Relaxed surfaces of Sc3SbS (C2/c)

Miller indices refer to the conventional cell with roughly a = 11.0 Å, b = 13.1 Å, c = 6.1 Å, beta = 97.0°. A slab's termination, or an adsorbate's site, needn't be the most stable one. Unless it was free, the lattice is the bulk crystal's, which may come from another functional.

A (101) slab with S2Sc6 beyond the crystal's formula (S20Sb18Sc60), relaxed in r2SCAN:
98
Lattice="13.1053 0 0 0 13.2583 0 0 0 26.0472" pbc="T T F"
Sb 1.038 4.599 7.495
S 5.614 7.165 7.59
S 0.981 0.505 7.719
S 10.388 0.644 7.735
S 9.409 7.16 7.715
Sc 8.877 11.932 7.834
Sc 11.302 5.456 7.898
Sc 7.554 8.818 8.039
Sc 2.718 2.285 8.067
Sc 12.253 2.312 8.085
Sb 5.549 3.019 8.073
Sc 7.374 5.429 8.123
Sc 3.812 8.902 8.095
Sb 1.015 9.655 8.068
Sc 3.79 5.469 8.205
Sc 12.314 12.05 8.182
Sc 2.823 12.075 8.359
Sc 8.452 2.359 8.817
Sc 11.199 9.033 8.778
Sc 4.702 0.764 10.122
Sc 1.852 7.303 10.085
Sb 7.567 13.087 10.129
Sc 5.496 7.131 10.318
Sc 5.585 10.734 10.31
Sc 1.051 0.51 10.396
Sc 10.426 0.563 10.448
Sb 12.041 6.583 10.365
Sc 9.194 7.223 10.415
Sc 10.535 3.975 10.514
Sc 0.9 4.118 10.483
S 7.305 8.867 10.477
Sc 9.136 10.588 10.48
S 12.33 2.221 10.554
S 2.774 2.405 10.564
S 3.746 8.973 10.567
Sb 7.688 4.717 10.841
Sb 11.991 11.348 10.894
Sc 4.792 4.032 10.977
Sc 1.779 10.631 10.988
Sc 8.486 2.314 12.448
Sc 11.19 8.93 12.458
Sb 5.521 1.605 12.806
Sb 1.044 8.252 12.85
Sc 7.419 8.866 12.931
S 5.675 10.67 12.947
Sc 12.222 2.226 13.044
S 10.412 4.033 13.04
Sc 2.691 5.748 12.979
S 9.245 10.648 13.007
Sc 3.84 12.372 12.956
Sc 7.435 12.455 13.004
Sc 2.712 2.309 13.092
S 0.878 4.011 13.101
Sc 12.239 5.815 13.116
Sc 3.862 8.933 13.068
Sb 5.508 6.429 13.197
Sb 1.032 13.076 13.241
Sc 8.468 5.751 13.589
Sc 11.172 12.367 13.599
Sc 4.774 4.05 15.059
Sc 1.761 10.649 15.07
Sb 7.667 3.333 15.154
Sb 11.97 9.964 15.207
S 2.807 5.708 15.48
Sc 9.123 10.706 15.533
S 3.779 12.276 15.484
S 7.328 12.46 15.494
Sc 9.232 0.859 15.599
Sc 10.522 4.093 15.567
S 12.353 5.814 15.57
Sc 10.464 7.458 15.632
Sc 5.653 10.563 15.564
Sc 5.501 0.913 15.651
Sc 0.967 3.947 15.737
Sc 1.057 7.55 15.73
Sb 7.617 8.098 15.682
Sc 1.85 0.658 15.926
Sb 12.091 1.594 15.918
Sc 4.7 7.378 15.962
Sc 11.206 12.322 17.23
Sc 8.459 5.648 17.27
Sc 3.73 2.606 17.688
Sc 2.762 9.212 17.842
Sc 7.344 2.631 17.865
Sc 12.284 9.252 17.925
Sb 5.537 5.026 17.979
Sc 2.74 5.779 17.952
Sc 12.104 5.863 18.008
Sb 1.004 11.662 17.974
Sc 3.835 12.396 17.98
Sc 7.405 12.369 17.962
Sc 8.356 9.225 18.149
Sc 10.781 2.749 18.213
S 9.27 0.779 18.312
S 5.572 0.917 18.328
S 10.249 7.521 18.332
S 0.939 7.516 18.457
Sb 5.515 10.082 18.552

A (101) slab with S2Sc10 beyond the crystal's formula (S16Sb14Sc52), relaxed in r2SCAN:
82
Lattice="13.1053 0 0 0 13.2583 0 0 0 26.3917" pbc="T T F"
Sb 0.935 11.155 8.616
Sc 0.726 0.653 9.04
S 9.197 0.867 9.117
Sc 5.777 6.392 9.147
S 10.327 7.583 9.117
S 5.515 0.812 9.154
Sc 8.809 5.629 9.161
Sc 10.988 12.334 9.175
Sb 0.952 3.45 9.31
S 0.943 7.344 9.26
Sc 12.178 5.736 9.415
Sc 2.768 9.053 9.446
Sb 5.544 9.806 9.42
Sc 3.717 2.528 9.52
Sc 7.383 2.572 9.515
Sc 12.201 9.135 9.528
Sc 7.287 12.327 9.49
Sc 3.59 12.426 9.751
Sc 2.83 5.714 9.942
Sc 11.108 2.58 9.98
Sc 8.412 9.214 10.123
Sb 12.1 0.216 11.586
Sb 7.568 6.76 11.594
Sc 4.594 7.627 11.671
Sc 9.192 0.858 11.806
Sc 2.03 0.971 11.794
Sc 5.611 4.483 11.792
Sc 0.91 11.109 11.762
Sc 5.53 0.815 11.86
Sc 9.161 4.26 11.884
Sc 0.906 7.408 11.912
Sc 10.399 7.501 11.851
S 2.686 9.293 11.94
Sc 10.486 10.913 11.928
S 7.325 2.537 12.014
S 3.783 2.755 11.99
S 12.294 9.193 12.02
Sb 12.036 4.976 12.084
Sb 7.61 11.602 12.167
Sc 4.678 10.936 12.412
Sc 1.806 4.365 12.685
Sc 11.299 2.577 13.707
Sc 8.427 9.264 13.98
Sb 5.495 8.598 14.225
Sb 1.069 1.966 14.308
S 9.323 4.187 14.401
S 5.78 4.405 14.377
S 0.812 11.007 14.372
Sc 3.944 2.682 14.508
Sc 7.575 6.127 14.532
Sc 2.62 9.287 14.463
S 10.419 10.907 14.452
Sc 2.707 12.699 14.541
Sc 12.199 12.792 14.48
Sc 7.495 2.459 14.6
Sc 11.075 5.971 14.598
Sc 3.914 6.083 14.586
Sc 12.195 9.091 14.63
Sc 8.511 12.573 14.72
Sb 5.538 0.182 14.798
Sb 1.006 6.726 14.806
Sc 4.694 10.986 16.269
Sc 1.997 4.362 16.411
Sc 10.275 1.227 16.45
Sc 9.515 7.774 16.641
Sc 5.722 4.37 16.877
Sc 9.389 4.414 16.872
Sc 5.819 7.873 16.902
Sc 0.905 11.065 16.864
Sc 10.338 11.148 16.945
Sc 0.927 1.205 16.977
Sb 7.561 10.394 16.972
Sb 12.154 3.492 17.082
S 12.163 12.856 17.131
Sc 7.328 0.55 17.245
Sc 4.296 1.312 17.231
S 7.591 6.13 17.237
Sc 2.117 7.866 17.216
S 3.908 6.075 17.275
S 2.778 12.617 17.275
Sc 12.379 6.289 17.352
Sb 12.17 9.045 17.775

A (101) slab with S2Sb2Sc2 beyond the crystal's formula (S20Sb20Sc56), relaxed in r2SCAN:
96
Lattice="13.1053 0 0 0 13.2583 0 0 0 25.582" pbc="T T F"
Sb 11.961 6.331 7.325
Sb 7.697 12.96 7.325
S 12.1 2.257 7.461
S 2.685 2.453 7.533
S 7.558 8.886 7.461
S 3.868 9.083 7.533
Sc 10.3 4.012 7.832
Sc 0.742 4.059 7.765
Sc 9.358 10.642 7.832
Sc 5.81 10.688 7.765
Sc 0.845 0.622 7.87
Sb 7.499 4.772 7.864
Sc 5.708 7.251 7.87
Sb 12.159 11.401 7.864
Sc 10.333 0.515 8.057
Sc 9.325 7.144 8.057
Sc 4.696 3.937 8.549
Sc 1.857 10.566 8.549
Sc 8.318 2.417 9.853
Sc 11.34 9.046 9.853
Sb 5.431 1.584 10.041
Sb 1.122 8.213 10.041
Sc 12.056 2.267 10.137
Sc 7.602 8.896 10.137
Sc 2.609 2.398 10.165
S 0.723 4.067 10.225
Sc 12.061 5.861 10.232
Sc 3.944 9.027 10.165
S 5.83 10.696 10.225
Sc 7.597 12.49 10.232
S 10.252 4.077 10.324
Sc 2.62 5.735 10.276
S 9.405 10.707 10.324
Sc 3.933 12.364 10.276
Sb 5.408 6.491 10.58
Sb 1.145 13.12 10.58
Sc 8.269 5.738 10.801
Sc 11.389 12.367 10.801
Sc 4.625 4.001 12.216
Sc 1.928 10.631 12.216
Sb 7.58 3.342 12.602
Sb 12.078 9.971 12.602
Sc 9.274 0.857 12.724
Sc 0.862 3.964 12.723
Sc 10.384 7.486 12.724
Sc 5.691 10.593 12.723
S 2.693 5.761 12.791
S 12.208 5.761 12.791
S 3.86 12.391 12.791
S 7.45 12.391 12.791
Sc 5.691 0.93 12.858
Sc 10.384 4.037 12.858
Sc 0.862 7.559 12.858
Sc 9.274 10.666 12.858
Sb 12.078 1.552 12.98
Sb 7.58 8.181 12.98
Sc 1.928 0.892 13.366
Sc 4.625 7.521 13.366
Sc 8.269 5.785 14.781
Sc 11.389 12.414 14.781
Sb 5.408 5.032 15.002
Sb 1.145 11.661 15.002
S 9.405 0.816 15.258
Sc 12.061 5.662 15.349
Sc 2.62 5.788 15.306
S 10.252 7.445 15.258
Sc 7.597 12.291 15.349
Sc 3.933 12.417 15.306
S 5.83 0.827 15.357
Sc 3.944 2.496 15.417
Sc 7.602 2.627 15.445
S 0.723 7.456 15.357
Sc 2.609 9.125 15.417
Sc 12.056 9.256 15.445
Sb 1.122 3.31 15.541
Sb 5.431 9.939 15.541
Sc 11.34 2.477 15.729
Sc 8.318 9.106 15.729
Sc 1.857 0.957 17.033
Sc 4.696 7.586 17.033
Sc 9.325 4.378 17.525
Sc 10.333 11.008 17.525
Sb 12.159 0.122 17.718
Sc 5.708 4.272 17.712
Sb 7.499 6.751 17.718
Sc 0.845 10.901 17.712
Sc 5.81 0.835 17.817
Sc 9.358 0.881 17.75
Sc 0.742 7.464 17.817
Sc 10.3 7.51 17.75
S 3.868 2.44 18.049
S 2.685 9.069 18.049
S 7.558 2.637 18.121
S 12.1 9.266 18.121
Sb 11.961 5.192 18.257
Sb 7.697 11.821 18.257
